Relaxed crystal structures

Cu2FeGaRh2O7 (R3m), relaxed in r2SCAN+U:
{"group": "R3m", "cell": {"a": 3.128, "c": 52.22}, "sites": [["Fe", "3a", 0, 0, 0], ["O", "3a", 0, 0, 0.3333], ["O", "3a", 0, 0, 0.0398], ["Rh", "3a", 0, 0, 0.3922], ["O", "3a", 0, 0, 0.7443], ["Cu", "3a", 0, 0, 0.7795], ["O", "3a", 0, 0, 0.8151], ["Ga", "3a", 0, 0, 0.1667], ["O", "3a", 0, 0, 0.5182], ["Cu", "3a", 0, 0, 0.5538], ["O", "3a", 0, 0, 0.589], ["Rh", "3a", 0, 0, 0.2745], ["O", "3a", 0, 0, 0.9602]]}

Cu3FeGa2Rh2O9 (P-6m2), relaxed in r2SCAN+U:
{"group": "P-6m2", "cell": {"a": 3.097, "c": 23.155}, "sites": [["Cu", "1a", 0, 0, 0], ["O", "2g", 0, 0, 0.0802], ["Ga", "2i", "2/3", "1/3", 0.1218], ["O", "2h", "1/3", "2/3", 0.1634], ["Cu", "2h", "1/3", "2/3", 0.2437], ["O", "2h", "1/3", "2/3", 0.3232], ["Rh", "2g", 0, 0, 0.3664], ["O", "2i", "2/3", "1/3", 0.4099], ["Fe", "1f", "2/3", "1/3", 0.5], ["O", "1b", 0, 0, 0.5]]}

Cu4FeGa3Rh2O11 (P3m1), relaxed in r2SCAN+U:
{"group": "P3m1", "cell": {"a": 3.075, "c": 28.904}, "sites": [["Fe", "1a", 0, 0, 0], ["O", "1b", "1/3", "2/3", 0], ["O", "1a", 0, 0, 0.0723], ["Rh", "1b", "1/3", "2/3", 0.1076], ["O", "1c", "2/3", "1/3", 0.1426], ["Cu", "1c", "2/3", "1/3", 0.2064], ["O", "1c", "2/3", "1/3", 0.2708], ["Ga", "1a", 0, 0, 0.3043], ["O", "1b", "1/3", "2/3", 0.3379], ["Cu", "1b", "1/3", "2/3", 0.4022], ["O", "1b", "1/3", "2/3", 0.4665], ["Ga", "1c", "2/3", "1/3", 0.5], ["O", "1a", 0, 0, 0.5336], ["Cu", "1a", 0, 0, 0.5979], ["O", "1a", 0, 0, 0.6622], ["Ga", "1b", "1/3", "2/3", 0.6957], ["O", "1c", "2/3", "1/3", 0.7293], ["Cu", "1c", "2/3", "1/3", 0.7936], ["O", "1c", "2/3", "1/3", 0.8574], ["Rh", "1b", "1/3", "2/3", 0.8925], ["O", "1a", 0, 0, 0.9277]]}
